Relaxed crystal structures

SrHfGeO5 (C2/c), relaxed in HSE06:
{"group": "C2/c", "cell": {"a": 7.007, "b": 9.307, "c": 7.542, "beta": 113.78}, "sites": [["Sr", "4e", 0, 0.3292, 0.25], ["Hf", "4a", 0, 0, 0], ["Ge", "4e", 0, 0.6822, 0.25], ["O", "4e", 0, 0.0734, 0.25], ["O", "8f", 0.0985, 0.21, 0.6142], ["O", "8f", 0.1862, 0.4354, 0.9095]]}

SrAg2GeS4 (I-42m), relaxed in HSE06:
{"group": "I-42m", "cell": {"a": 6.867, "c": 7.724}, "sites": [["Sr", "2a", 0, 0, 0], ["Ge", "2b", 0, 0, 0.5], ["Ag", "4d", 0, 0.5, 0.25], ["S", "8i", 0.1878, 0.1878, 0.3374]]}

Sr3MgGeN4 (Pnna), relaxed in HSE06:
{"group": "Pnna", "cell": {"a": 5.923, "b": 10.325, "c": 9.606}, "sites": [["Sr", "4c", 0.25, 0, 0.0916], ["Sr", "8e", 0.1116, 0.1526, 0.4088], ["Mg", "4d", 0.658, 0.25, 0.25], ["Ge", "4c", 0.25, 0, 0.7673], ["N", "8e", 0.0162, 0.0842, 0.6634], ["N", "8e", 0.1164, 0.6355, 0.6294]]}
